Relaxed surfaces of Ag (P-3m1)

Miller indices refer to the conventional cell with roughly a = 5.6 Å, c = 27.2 Å. A slab's termination, or an adsorbate's site, needn't be the most stable one. Unless it was free, the lattice is the bulk crystal's, which may come from another functional.

A (10-11) slab (Ag129), relaxed in LDA with the first 75 atoms held:
129
Lattice="5.639 0 0 2.8195 27.5634 0 0 0 31.1859" pbc="T T F"
Ag 1.432 0.168 11.96
Ag 4.207 0.168 11.96
Ag 2.819 4.797 11.953
Ag 5.639 4.791 11.953
Ag 1.409 9.487 11.971
Ag 4.23 9.487 11.971
Ag 2.819 14.186 11.99
Ag 5.639 14.183 11.99
Ag 4.23 18.874 12.006
Ag 7.048 18.874 12.006
Ag 2.819 23.496 12.037
Ag 2.819 2.25 13.149
Ag 5.639 2.227 13.161
Ag 1.409 6.921 13.162
Ag 4.23 6.921 13.162
Ag 2.819 11.619 13.182
Ag 5.639 11.619 13.182
Ag 4.23 16.316 13.201
Ag 7.047 16.316 13.201
Ag 2.819 20.988 13.214
Ag 5.639 21.01 13.202
Ag 5.639 27.305 14.326
Ag 1.409 4.364 14.357
Ag 4.23 4.364 14.357
Ag 2.819 9.051 14.373
Ag 5.639 9.054 14.373
Ag 1.409 13.751 14.392
Ag 4.23 13.751 14.392
Ag 2.819 18.441 14.411
Ag 5.639 18.446 14.411
Ag 4.207 23.07 14.403
Ag 7.071 23.07 14.403
Ag 1.396 1.799 15.541
Ag 4.243 1.799 15.541
Ag 2.819 6.488 15.567
Ag 5.639 6.493 15.567
Ag 1.41 11.186 15.585
Ag 4.229 11.186 15.585
Ag 2.819 15.879 15.603
Ag 5.639 15.884 15.602
Ag 4.215 20.573 15.629
Ag 7.063 20.573 15.629
Ag 5.639 24.968 15.585
Ag 2.819 3.926 16.759
Ag 5.639 3.931 16.759
Ag 1.41 8.622 16.777
Ag 4.229 8.622 16.777
Ag 2.819 13.318 16.796
Ag 5.639 13.321 16.796
Ag 4.228 18.008 16.812
Ag 7.049 18.008 16.812
Ag 5.639 22.63 16.844
Ag 4.207 26.866 16.766
Ag 7.071 26.866 16.766
Ag 2.819 1.362 17.968
Ag 5.639 1.384 17.955
Ag 1.411 6.056 17.968
Ag 4.228 6.056 17.968
Ag 2.819 10.753 17.988
Ag 5.639 10.753 17.988
Ag 4.228 15.451 18.007
Ag 7.05 15.451 18.007
Ag 2.819 20.145 18.008
Ag 5.639 20.123 18.021
Ag 2.819 26.44 19.132
Ag 1.411 3.499 19.163
Ag 4.228 3.499 19.163
Ag 2.819 8.189 19.18
Ag 5.639 8.186 19.18
Ag 1.41 12.885 19.198
Ag 4.229 12.885 19.198
Ag 2.819 17.581 19.217
Ag 5.639 17.576 19.217
Ag 4.251 22.205 19.209
Ag 7.027 22.205 19.209
Ag 4.232 19.653 7.302
Ag 7.046 19.653 7.302
Ag 4.229 17.096 8.41
Ag 7.048 17.097 8.41
Ag 2.82 21.773 8.427
Ag 5.639 21.787 8.417
Ag 4.23 14.581 9.605
Ag 7.047 14.582 9.605
Ag 2.82 19.233 9.618
Ag 5.639 19.224 9.613
Ag 5.64 0.73 9.73
Ag 4.261 23.825 9.664
Ag 7.017 23.825 9.664
Ag 2.821 25.816 10.74
Ag 1.426 2.747 10.782
Ag 4.212 2.747 10.782
Ag 1.409 12.055 10.809
Ag 4.23 12.055 10.809
Ag 2.819 16.711 10.792
Ag 5.639 16.711 10.792
Ag 4.247 21.387 10.838
Ag 7.031 21.387 10.838
Ag 2.819 7.363 10.851
Ag 5.639 7.358 10.853
Ag 1.427 0.989 20.336
Ag 4.212 0.989 20.336
Ag 2.82 5.655 20.384
Ag 5.639 5.65 20.384
Ag 1.409 10.338 20.394
Ag 4.23 10.338 20.394
Ag 2.82 15.006 20.385
Ag 5.639 15.002 20.385
Ag 4.247 19.625 20.388
Ag 7.031 19.625 20.388
Ag 2.818 24.115 20.426
Ag 2.818 21.636 21.443
Ag 4.264 26.103 21.492
Ag 7.013 26.103 21.493
Ag 2.82 3.163 21.569
Ag 5.639 3.151 21.564
Ag 1.41 7.794 21.579
Ag 4.229 7.794 21.578
Ag 2.82 12.469 21.574
Ag 5.639 12.466 21.578
Ag 5.639 0.575 22.741
Ag 2.819 0.566 22.75
Ag 2.82 9.945 22.767
Ag 5.639 9.941 22.768
Ag 1.407 5.247 22.866
Ag 4.231 5.248 22.866
Ag 1.412 2.673 23.876
Ag 4.227 2.673 23.876
Ag 2.819 7.409 23.899
Ag 5.639 7.413 23.905

A (01-14) slab (Ag129), relaxed in LDA with the first 66 atoms held:
129
Lattice="5.639 0 0 0 33.4286 0 0 0 29.104" pbc="T T F"
Ag 1.396 21.845 11.797
Ag 4.243 21.845 11.797
Ag 1.409 13.359 11.879
Ag 4.23 13.359 11.879
Ag 1.411 4.874 11.971
Ag 4.228 4.874 11.971
Ag 1.432 29.89 12.027
Ag 4.207 29.89 12.027
Ag 0 19.486 12.484
Ag 2.819 19.49 12.48
Ag 0 11.007 12.571
Ag 2.819 11.007 12.571
Ag 0 27.721 12.571
Ag 0 2.528 12.657
Ag 2.819 2.524 12.661
Ag 1.432 25.552 13.114
Ag 4.207 25.552 13.114
Ag 1.411 17.14 13.17
Ag 4.228 17.14 13.17
Ag 1.396 0.169 13.344
Ag 4.243 0.169 13.344
Ag 1.409 8.655 13.262
Ag 4.23 8.655 13.262
Ag 0 23.257 13.759
Ag 2.819 23.251 13.784
Ag 0 14.788 13.859
Ag 2.819 14.786 13.862
Ag 0 6.302 13.954
Ag 2.819 6.305 13.951
Ag 2.819 31.295 13.978
Ag 1.409 20.912 14.464
Ag 4.23 20.912 14.464
Ag 1.411 3.955 14.64
Ag 4.228 3.955 14.64
Ag 1.41 12.434 14.552
Ag 4.229 12.434 14.552
Ag 2.819 18.566 15.15
Ag 0 27.002 15.126
Ag 0 10.081 15.242
Ag 2.819 10.079 15.245
Ag 0 18.563 15.153
Ag 0 1.617 15.32
Ag 2.819 1.61 15.345
Ag 1.41 16.213 15.842
Ag 4.229 16.213 15.842
Ag 1.424 24.698 15.76
Ag 4.215 24.698 15.76
Ag 1.409 7.728 15.934
Ag 4.23 7.728 15.934
Ag 1.388 32.744 15.99
Ag 4.251 32.744 15.99
Ag 0 22.344 16.443
Ag 2.819 22.34 16.447
Ag 0 13.861 16.533
Ag 2.819 13.861 16.533
Ag 2.819 30.575 16.533
Ag 0 5.378 16.624
Ag 2.819 5.381 16.62
Ag 1.409 19.994 17.133
Ag 4.23 19.994 17.133
Ag 1.388 28.406 17.077
Ag 4.251 28.406 17.077
Ag 1.41 11.508 17.225
Ag 4.229 11.508 17.225
Ag 1.424 3.023 17.307
Ag 4.215 3.023 17.307
Ag 0 21.218 7.366
Ag 1.41 18.909 7.902
Ag 4.229 18.909 7.902
Ag 0 16.577 8.539
Ag 2.819 16.589 8.538
Ag 2.819 24.903 8.624
Ag 1.412 14.256 9.211
Ag 4.227 14.256 9.211
Ag 1.391 22.741 9.185
Ag 4.248 22.741 9.185
Ag 1.41 5.719 9.404
Ag 4.229 5.719 9.404
Ag 2.819 20.406 9.789
Ag 0 11.932 9.898
Ag 2.819 11.934 9.9
Ag 0 20.398 9.87
Ag 0 3.387 9.993
Ag 2.819 3.384 10.001
Ag 1.413 18.039 10.524
Ag 4.226 18.039 10.524
Ag 1.41 9.604 10.57
Ag 4.229 9.604 10.57
Ag 1.405 1.068 10.687
Ag 4.234 1.068 10.687
Ag 0 7.28 11.223
Ag 2.819 7.28 11.223
Ag 0 15.69 11.194
Ag 2.819 15.694 11.197
Ag 2.819 24.167 11.169
Ag 0 32.166 11.423
Ag 2.819 32.197 11.375
Ag 0 26.093 17.73
Ag 2.819 26.123 17.681
Ag 0 17.625 17.798
Ag 2.819 17.631 17.793
Ag 0 0.731 17.945
Ag 0 9.176 17.905
Ag 2.819 9.172 17.909
Ag 1.414 23.785 18.421
Ag 4.225 23.785 18.421
Ag 1.402 6.832 18.582
Ag 4.237 6.832 18.582
Ag 1.411 15.239 18.573
Ag 4.228 15.239 18.573
Ag 2.819 21.447 19.103
Ag 0 21.453 19.096
Ag 2.819 4.493 19.223
Ag 0 12.92 19.224
Ag 2.819 12.923 19.23
Ag 0 4.462 19.327
Ag 1.407 19.125 19.781
Ag 4.232 19.125 19.781
Ag 1.405 2.136 19.886
Ag 4.234 2.136 19.886
Ag 1.409 10.606 19.894
Ag 4.23 10.606 19.894
Ag 0 16.798 20.387
Ag 2.819 16.805 20.38
Ag 0 8.283 20.569
Ag 2.819 8.295 20.57
Ag 1.411 5.967 21.207
Ag 4.228 5.967 21.207
Ag 2.819 3.64 21.701

A (10-15) slab (Ag129), relaxed in LDA with the first 51 atoms held:
129
Lattice="5.639 0 0 2.8195 36.498 0 0 0 26.111" pbc="T T F"
Ag 2.819 16.156 10.978
Ag 5.639 16.158 10.98
Ag 1.396 0.492 11.103
Ag 4.243 0.492 11.103
Ag 2.819 18.962 11.313
Ag 5.639 18.966 11.315
Ag 1.409 3.295 11.448
Ag 4.23 3.295 11.448
Ag 2.819 21.767 11.649
Ag 5.639 21.771 11.652
Ag 1.409 6.098 11.779
Ag 4.23 6.098 11.779
Ag 2.819 24.562 11.974
Ag 5.639 24.588 11.975
Ag 1.409 8.907 12.118
Ag 4.23 8.907 12.118
Ag 2.819 27.314 12.294
Ag 1.41 11.715 12.455
Ag 4.229 11.715 12.455
Ag 2.819 29.964 12.455
Ag 2.819 32.614 12.616
Ag 1.41 14.523 12.792
Ag 4.229 14.523 12.792
Ag 5.639 35.34 12.936
Ag 2.819 35.365 12.937
Ag 1.411 17.331 13.131
Ag 4.228 17.331 13.131
Ag 2.819 1.658 13.259
Ag 5.639 1.663 13.262
Ag 4.228 20.134 13.463
Ag 7.049 20.134 13.463
Ag 2.819 4.463 13.596
Ag 5.639 4.468 13.598
Ag 4.215 22.938 13.808
Ag 7.063 22.938 13.808
Ag 2.819 7.271 13.931
Ag 5.639 7.274 13.932
Ag 4.207 25.706 14.081
Ag 7.071 25.706 14.081
Ag 2.819 10.081 14.27
Ag 5.639 10.081 14.27
Ag 4.251 30.955 14.459
Ag 7.027 30.955 14.459
Ag 2.819 12.891 14.609
Ag 5.639 12.889 14.608
Ag 4.243 33.722 14.732
Ag 7.035 33.722 14.732
Ag 2.819 15.699 14.945
Ag 5.639 15.695 14.943
Ag 1.411 0.028 15.077
Ag 4.228 0.028 15.077
Ag 1.4 0.989 7.319
Ag 4.238 0.991 7.317
Ag 1.403 3.783 7.523
Ag 4.235 3.785 7.523
Ag 1.41 6.579 7.833
Ag 4.231 6.583 7.833
Ag 1.41 9.382 8.17
Ag 4.229 9.385 8.17
Ag 1.411 12.19 8.506
Ag 4.229 12.192 8.507
Ag 2.819 27.759 8.479
Ag 5.638 27.791 8.457
Ag 1.411 14.991 8.848
Ag 4.228 14.992 8.849
Ag 5.645 33.107 8.879
Ag 5.639 30.507 9.017
Ag 5.64 35.814 9.017
Ag 1.409 17.786 9.191
Ag 4.23 17.787 9.193
Ag 2.82 2.137 9.33
Ag 5.638 2.131 9.334
Ag 4.23 20.579 9.524
Ag 7.048 20.578 9.523
Ag 2.82 4.945 9.623
Ag 5.638 4.953 9.629
Ag 4.231 23.342 9.85
Ag 7.048 23.341 9.851
Ag 2.82 7.746 9.955
Ag 5.639 7.752 9.955
Ag 4.244 26.067 10.094
Ag 7.036 26.065 10.092
Ag 2.819 10.548 10.293
Ag 5.639 10.553 10.29
Ag 2.82 13.352 10.629
Ag 5.639 13.357 10.63
Ag 4.25 28.832 10.55
Ag 7.024 28.829 10.553
Ag 4.21 34.199 10.829
Ag 7.07 34.2 10.832
Ag 2.818 18.466 15.303
Ag 5.638 18.478 15.305
Ag 1.41 2.829 15.422
Ag 4.227 2.83 15.422
Ag 2.82 21.301 15.573
Ag 5.638 21.302 15.579
Ag 1.41 5.629 15.759
Ag 4.229 5.631 15.76
Ag 5.637 24.138 15.897
Ag 5.639 26.886 15.974
Ag 1.41 8.432 16.093
Ag 4.229 8.433 16.094
Ag 5.64 29.486 16.192
Ag 1.41 11.236 16.427
Ag 4.229 11.237 16.426
Ag 2.82 32.178 16.53
Ag 5.639 32.182 16.55
Ag 1.409 14.044 16.745
Ag 4.23 14.045 16.745
Ag 2.821 34.915 16.876
Ag 5.638 34.924 16.877
Ag 2.818 1.201 17.204
Ag 5.639 1.195 17.206
Ag 1.407 16.897 17.169
Ag 4.23 16.896 17.169
Ag 4.223 19.675 17.392
Ag 7.054 19.678 17.393
Ag 2.818 3.995 17.549
Ag 5.639 3.992 17.545
Ag 4.219 22.461 17.582
Ag 7.059 22.464 17.581
Ag 2.82 6.796 17.883
Ag 5.639 6.794 17.88
Ag 2.82 9.592 18.214
Ag 5.638 9.59 18.214
Ag 2.82 12.378 18.543
Ag 5.638 12.374 18.545
Ag 2.819 15.151 18.82
Ag 5.638 15.15 18.822

A (11-21) slab (Ag172), relaxed in LDA with the first 68 atoms held:
172
Lattice="9.767 0 0 4.8835 27.2735 0 0 0 26.5734" pbc="T T F"
Ag 5.697 10.754 11.167
Ag 10.581 10.754 11.168
Ag 12.997 24.624 11.192
Ag 2.442 13.054 11.407
Ag 7.325 13.054 11.407
Ag 4.883 26.691 11.407
Ag 1.653 1.483 11.621
Ag 4.07 15.354 11.645
Ag 8.953 15.354 11.646
Ag 3.256 3.731 11.855
Ag 8.123 3.711 11.853
Ag 5.697 17.656 11.884
Ag 10.58 17.656 11.886
Ag 4.884 6.013 12.092
Ag 9.767 6.008 12.092
Ag 7.326 19.949 12.122
Ag 12.209 19.948 12.124
Ag 1.626 8.306 12.33
Ag 6.511 8.311 12.331
Ag 8.945 22.252 12.348
Ag 4.061 22.249 12.376
Ag 3.256 10.605 12.569
Ag 8.14 10.608 12.57
Ag 5.71 24.476 12.616
Ag 10.594 24.481 12.572
Ag 4.883 12.908 12.809
Ag 9.767 12.908 12.809
Ag 4.057 1.34 13.002
Ag 8.94 1.335 13.045
Ag 6.511 15.211 13.048
Ag 11.394 15.208 13.048
Ag 5.706 3.567 13.241
Ag 0.822 3.564 13.269
Ag 3.256 17.506 13.287
Ag 8.141 17.51 13.287
Ag 2.441 5.867 13.495
Ag 7.325 5.868 13.494
Ag 4.883 19.803 13.525
Ag 9.767 19.808 13.526
Ag 4.07 8.16 13.734
Ag 8.954 8.161 13.731
Ag 6.511 22.085 13.763
Ag 11.411 22.105 13.765
Ag 5.697 10.462 13.972
Ag 10.581 10.462 13.971
Ag 8.114 24.333 13.996
Ag 2.442 12.762 14.211
Ag 7.325 12.762 14.211
Ag 9.767 26.399 14.211
Ag 6.537 1.192 14.426
Ag 8.953 15.063 14.45
Ag 4.07 15.062 14.45
Ag 3.239 3.419 14.657
Ag 8.139 3.439 14.659
Ag 5.697 17.364 14.69
Ag 10.58 17.364 14.688
Ag 4.883 5.717 14.896
Ag 9.768 5.722 14.897
Ag 7.326 19.657 14.928
Ag 12.209 19.657 14.927
Ag 1.628 8.019 15.135
Ag 6.51 8.015 15.135
Ag 4.061 21.961 15.153
Ag 8.945 21.958 15.181
Ag 3.256 10.316 15.374
Ag 8.139 10.313 15.374
Ag 5.71 24.189 15.377
Ag 10.594 24.185 15.42
Ag 9.797 13.514 7.372
Ag 11.399 15.779 7.569
Ag 4.285 2.008 7.675
Ag 5.771 4.241 7.813
Ag 3.246 18.049 7.8
Ag 7.36 6.482 7.997
Ag 4.866 20.309 8.041
Ag 8.978 8.749 8.213
Ag 4.095 8.828 8.216
Ag 6.5 22.592 8.313
Ag 10.583 11.043 8.384
Ag 5.692 11.091 8.42
Ag 2.477 13.333 8.591
Ag 7.321 13.353 8.612
Ag 4.1 15.612 8.818
Ag 8.912 15.665 8.828
Ag 9.778 26.891 8.778
Ag 8.078 24.829 8.973
Ag 6.586 1.755 9.082
Ag 8.192 4.04 9.083
Ag 3.272 4.089 9.084
Ag 5.72 17.89 9.06
Ag 10.538 17.94 9.064
Ag 4.855 6.383 9.245
Ag 9.813 6.308 9.27
Ag 7.344 20.157 9.299
Ag 12.153 20.218 9.298
Ag 1.655 8.602 9.466
Ag 6.516 8.648 9.474
Ag 8.997 22.396 9.555
Ag 13.768 22.465 9.551
Ag 3.24 10.934 9.719
Ag 8.137 10.921 9.701
Ag 5.589 24.678 9.836
Ag 10.614 24.65 9.868
Ag 4.884 13.221 9.957
Ag 9.761 13.193 10.033
Ag 6.507 15.496 10.189
Ag 4.045 1.603 10.323
Ag 8.98 1.681 10.273
Ag 11.392 15.495 10.269
Ag 0.853 3.899 10.411
Ag 8.133 17.774 10.435
Ag 5.707 3.892 10.514
Ag 3.257 17.786 10.501
Ag 2.443 6.191 10.644
Ag 7.328 6.19 10.708
Ag 4.883 20.082 10.747
Ag 9.761 20.051 10.682
Ag 4.062 8.465 10.938
Ag 8.96 8.468 10.937
Ag 11.399 22.326 10.95
Ag 6.557 22.381 10.986
Ag 4.888 12.61 15.593
Ag 8.936 1.047 15.745
Ag 9.774 12.609 15.657
Ag 4.1 1.114 15.792
Ag 6.506 14.899 15.833
Ag 11.39 14.892 15.896
Ag 0.831 3.323 16
Ag 5.755 3.307 16.105
Ag 3.242 17.169 16.128
Ag 8.126 17.199 16.069
Ag 2.463 5.626 16.275
Ag 7.352 5.616 16.338
Ag 9.75 19.483 16.303
Ag 4.857 19.457 16.366
Ag 11.394 21.751 16.517
Ag 4.093 7.88 16.613
Ag 8.98 7.902 16.58
Ag 6.501 21.726 16.575
Ag 5.713 10.17 16.83
Ag 10.575 10.22 16.829
Ag 12.98 24.041 16.788
Ag 1.721 0.982 17.023
Ag 2.427 12.496 17.037
Ag 4.921 26.124 17.014
Ag 7.376 12.447 17.062
Ag 8.974 14.725 17.259
Ag 4.033 14.771 17.273
Ag 3.341 3.199 17.437
Ag 8.17 3.286 17.456
Ag 10.591 16.99 17.499
Ag 5.639 17.054 17.51
Ag 4.956 5.462 17.685
Ag 9.776 5.56 17.726
Ag 12.216 19.244 17.734
Ag 7.25 19.333 17.75
Ag 6.547 7.74 17.895
Ag 1.649 7.822 17.925
Ag 4.028 21.547 17.948
Ag 8.846 21.608 17.947
Ag 8.139 10.013 18.1
Ag 3.271 10.085 18.103
Ag 5.632 23.744 18.057
Ag 10.56 23.75 18.082
Ag 4.898 12.352 18.313
Ag 9.163 1.004 18.445
Ag 6.502 14.625 18.535
Ag 0.913 3.187 18.722
Ag 8.106 16.883 18.766
Ag 2.512 5.4 18.934
Ag 9.704 19.126 18.994
Ag 11.3 21.353 19.18
